Relaxed structures from a DFT study of OH adsorbed on amorphous Si3N4 with 4.3 NH2 and 4.3 NH per nm²

They can include metastable forms and reference structures, such as a clean host or a free molecule. Learned potentials proposed many of the starting structures, and made any amorphous part.

A slab (H29N46OSi31, net moment 1 μB), relaxed in r2SCAN+rVV10 with the first 39 atoms held:
107
Lattice="10.7284 0 0 0.5929 10.8538 0 0 0 26" pbc="T T F"
H 2.188 4.547 5
H 5.754 2.33 5.18
H 10.494 4.261 5.169
H 3.997 7.335 5.398
H 6.981 8.052 5.417
H 3.483 2.948 5.589
H 6.258 10.457 5.727
H 5.228 4.859 5.786
Si 1.007 4.577 5.898
H 1.956 8.568 6.009
H 10.335 1.802 6.179
N 3.734 6.919 6.282
Si 5.192 1.868 6.478
N 3.711 2.662 6.536
N 8.811 6.255 6.483
H 2.967 10.382 6.474
N 5.474 0.144 6.553
H 8.732 0.884 6.606
H 11.187 8.916 6.608
N 0.959 6.191 6.706
Si 7.428 7.49 6.714
N 8.138 0.096 6.828
Si 4.791 5.75 6.882
Si 2.231 7.385 6.867
N 10.335 8.554 7.019
N 1.193 3.546 7.276
Si 10.277 6.88 7.401
N 3.258 10.443 7.433
Si 10.619 2.415 7.501
N 6.178 6.616 7.522
Si 6.697 0.455 7.707
N 6.376 2.136 7.84
Si 2.889 3.427 7.774
Si 9.291 9.658 7.783
Si 8.696 4.95 7.914
N 7.897 8.588 7.904
N 9.094 3.269 7.985
N 3.942 4.813 8.137
N 2.371 7.853 8.543
N 5.133 8.683 8.441
Si 2.289 0.759 8.618
N 0.562 1.147 8.57
Si 3.559 9.195 8.568
Si 7.482 3.042 8.841
N 9.807 5.95 8.786
N 7.246 4.761 8.877
N 3.087 2.247 9.004
Si 6.66 8.891 9.041
Si 6.386 6.236 9.253
N 9.623 10.582 9.296
N 7.074 10.519 9.359
Si 3.896 5.139 9.803
N 3.532 10.464 9.761
Si 10.507 0.307 9.885
Si 1.937 7.104 10.098
N 7.071 7.57 10.098
N 4.902 6.425 10.154
N 2.273 5.381 10.255
N 7.774 2.488 10.47
Si 10.022 5.763 10.457
Si 8.415 10.368 10.495
Si 3.666 2.459 10.626
N 4.616 3.841 10.611
N 0.955 9.714 10.57
N 11.08 7.088 10.746
N 10.532 4.146 10.878
N 4.738 1.248 11.235
N 2.892 8.004 11.244
Si 4.391 10.648 11.235
N 10.474 1.389 11.265
Si 9.422 2.801 11.296
N 8.958 8.897 11.299
Si 1.479 4.296 11.394
Si 4.523 7.588 11.435
Si 10.612 8.62 11.38
H 5.056 4.08 11.492
N 8.711 6.032 11.522
Si 7.942 7.54 11.543
Si 6.439 1.782 11.552
N 2.235 2.733 11.583
N 5.201 9.183 11.626
N 7.375 0.398 11.896
Si 2.07 9.428 11.852
Si 1.269 1.439 12.207
N 2.335 0.013 12.255
H 8.631 5.376 12.291
H 5.99 9.216 12.27
H 7.891 10.693 12.733
N 6.175 2.842 12.864
N 8.987 3.217 12.926
N 1.721 5.065 12.938
O 4.715 6.747 12.855
N 0.754 8.926 12.873
H 1.316 5.99 13.018
H 3.966 6.149 13.009
N 7.237 7.849 13.088
H 6.831 3.548 13.159
H 8.482 2.492 13.424
H 5.311 2.821 13.379
H 9.834 3.396 13.457
H 6.539 7.241 13.496
H 0.847 8.274 13.638
H 1.46 4.505 13.741
N 0.794 1.861 13.82
H 7.907 8.163 13.777
H 10.757 1.297 14.17
H 1.559 1.78 14.479

A slab (H29N46OSi31, net moment 1 μB), relaxed in r2SCAN+rVV10 with the first 39 atoms held:
107
Lattice="10.7284 0 0 0.5929 10.8538 0 0 0 26" pbc="T T F"
H 2.188 4.547 5
H 5.754 2.33 5.18
H 10.494 4.261 5.169
H 3.997 7.335 5.398
H 6.981 8.052 5.417
H 3.483 2.948 5.589
H 6.258 10.457 5.727
H 5.228 4.859 5.786
Si 1.007 4.577 5.898
H 1.956 8.568 6.009
H 10.335 1.802 6.179
N 3.734 6.919 6.282
Si 5.192 1.868 6.478
N 3.711 2.662 6.536
N 8.811 6.255 6.483
H 2.967 10.382 6.474
N 5.474 0.144 6.553
H 8.732 0.884 6.606
H 11.187 8.916 6.608
N 0.959 6.191 6.706
Si 7.428 7.49 6.714
N 8.138 0.096 6.828
Si 4.791 5.75 6.882
Si 2.231 7.385 6.867
N 10.335 8.554 7.019
N 1.193 3.546 7.276
Si 10.277 6.88 7.401
N 3.258 10.443 7.433
Si 10.619 2.415 7.501
N 6.178 6.616 7.522
Si 6.697 0.455 7.707
N 6.376 2.136 7.84
Si 2.889 3.427 7.774
Si 9.291 9.658 7.783
Si 8.696 4.95 7.914
N 7.897 8.588 7.904
N 9.094 3.269 7.985
N 3.942 4.813 8.137
N 2.371 7.853 8.543
N 5.128 8.679 8.465
Si 2.291 0.76 8.617
N 0.566 1.151 8.57
Si 3.555 9.197 8.569
Si 7.482 3.041 8.84
N 9.805 5.946 8.781
N 7.246 4.76 8.874
N 3.093 2.247 9
Si 6.662 8.895 9.04
Si 6.394 6.234 9.253
N 9.627 10.588 9.29
N 7.075 10.522 9.358
Si 3.897 5.127 9.809
N 3.533 10.467 9.762
Si 10.509 0.313 9.883
Si 1.944 7.101 10.103
N 7.065 7.576 10.105
N 4.914 6.407 10.158
N 2.287 5.38 10.292
N 7.767 2.487 10.468
Si 10.029 5.763 10.45
Si 8.419 10.376 10.491
Si 3.66 2.457 10.625
N 4.624 3.831 10.613
N 0.963 9.725 10.57
N 11.076 7.102 10.698
N 10.524 4.136 10.857
N 4.732 1.249 11.239
N 2.912 8.003 11.247
Si 4.384 10.654 11.24
N 10.465 1.388 11.267
Si 9.414 2.803 11.292
N 8.968 8.907 11.284
Si 1.453 4.294 11.405
Si 4.553 7.591 11.4
Si 10.621 8.617 11.361
H 5.026 4.095 11.505
N 8.707 6.029 11.506
Si 7.963 7.546 11.535
Si 6.432 1.783 11.554
N 2.225 2.725 11.572
N 5.198 9.193 11.642
N 7.369 0.397 11.892
Si 2.069 9.419 11.852
Si 1.263 1.436 12.205
N 2.33 0.007 12.262
H 8.684 5.405 12.306
H 6.008 9.236 12.257
H 7.911 10.707 12.74
O 4.802 6.681 12.776
N 6.182 2.814 12.894
N 8.98 3.234 12.918
N 1.477 5.09 12.943
N 0.763 8.878 12.864
H 6.804 3.57 13.131
H 2.254 5.728 13.065
N 7.314 7.868 13.114
H 5.279 2.859 13.335
H 8.469 2.524 13.43
H 9.819 3.44 13.451
H 0.877 8.114 13.519
H 6.777 7.139 13.562
H 4.587 7.174 13.574
H 1.407 4.478 13.745
H 8.044 8.2 13.732
N 0.785 1.86 13.815
H 10.733 1.312 14.158
H 1.543 1.765 14.481

A slab (H29N46OSi31, net moment 1 μB), relaxed in r2SCAN+rVV10 with the first 39 atoms held:
107
Lattice="10.7284 0 0 0.5929 10.8538 0 0 0 26" pbc="T T F"
H 2.188 4.547 5
H 5.754 2.33 5.18
H 10.494 4.261 5.169
H 3.997 7.335 5.398
H 6.981 8.052 5.417
H 3.483 2.948 5.589
H 6.258 10.457 5.727
H 5.228 4.859 5.786
Si 1.007 4.577 5.898
H 1.956 8.568 6.009
H 10.335 1.802 6.179
N 3.734 6.919 6.282
Si 5.192 1.868 6.478
N 3.711 2.662 6.536
N 8.811 6.255 6.483
H 2.967 10.382 6.474
N 5.474 0.144 6.553
H 8.732 0.884 6.606
H 11.187 8.916 6.608
N 0.959 6.191 6.706
Si 7.428 7.49 6.714
N 8.138 0.096 6.828
Si 4.791 5.75 6.882
Si 2.231 7.385 6.867
N 10.335 8.554 7.019
N 1.193 3.546 7.276
Si 10.277 6.88 7.401
N 3.258 10.443 7.433
Si 10.619 2.415 7.501
N 6.178 6.616 7.522
Si 6.697 0.455 7.707
N 6.376 2.136 7.84
Si 2.889 3.427 7.774
Si 9.291 9.658 7.783
Si 8.696 4.95 7.914
N 7.897 8.588 7.904
N 9.094 3.269 7.985
N 3.942 4.813 8.137
N 2.371 7.853 8.543
Si 2.26 0.799 8.609
N 0.538 1.13 8.554
Si 3.458 9.253 8.624
Si 7.5 3.024 8.836
N 9.806 5.955 8.783
N 7.258 4.736 8.86
N 3.078 2.258 8.993
N 4.991 8.629 9.02
Si 6.684 8.906 9.08
Si 6.436 6.194 9.236
N 7.109 10.529 9.345
N 9.642 10.513 9.32
Si 3.92 5.102 9.828
N 3.439 10.545 9.787
Si 10.525 0.258 9.898
Si 1.957 7.065 10.121
N 7.092 7.558 10.077
N 5.006 6.307 10.229
N 2.294 5.349 10.266
Si 10.035 5.733 10.449
N 7.802 2.468 10.451
Si 8.428 10.337 10.534
Si 3.67 2.442 10.618
N 4.636 3.799 10.594
N 0.967 9.668 10.605
Si 4.698 7.945 10.702
N 10.544 4.106 10.826
N 11.1 7.053 10.768
N 4.762 1.256 11.204
N 3.024 7.987 11.165
Si 4.431 10.664 11.233
N 10.501 1.347 11.262
Si 9.451 2.767 11.276
Si 1.478 4.255 11.401
Si 10.618 8.578 11.434
N 8.936 8.852 11.382
Si 6.463 1.775 11.538
H 5.091 4.004 11.482
N 8.695 5.975 11.476
N 5.346 9.267 11.541
N 2.24 2.688 11.577
Si 7.904 7.476 11.586
Si 2.138 9.366 11.848
N 7.414 0.41 11.909
Si 1.295 1.384 12.217
H 8.656 5.333 12.261
N 2.976 10.813 12.292
H 7.817 10.704 12.732
N 6.189 2.91 12.793
N 9.03 3.169 12.915
N 0.846 8.834 12.878
N 1.618 4.967 12.956
H 1.3 5.916 13.089
N 7.122 7.391 13.087
H 6.97 3.431 13.165
H 5.789 9.752 13.154
H 8.622 2.388 13.419
H 9.872 3.426 13.422
H 6.765 6.506 13.412
H 5.488 2.685 13.482
H 6.736 8.171 13.598
H 0.914 8.219 13.674
N 0.813 1.79 13.828
H 1.418 4.388 13.758
O 6.078 10.066 14.052
H 10.763 1.238 14.168
H 1.569 1.701 14.496
H 5.257 10.214 14.528
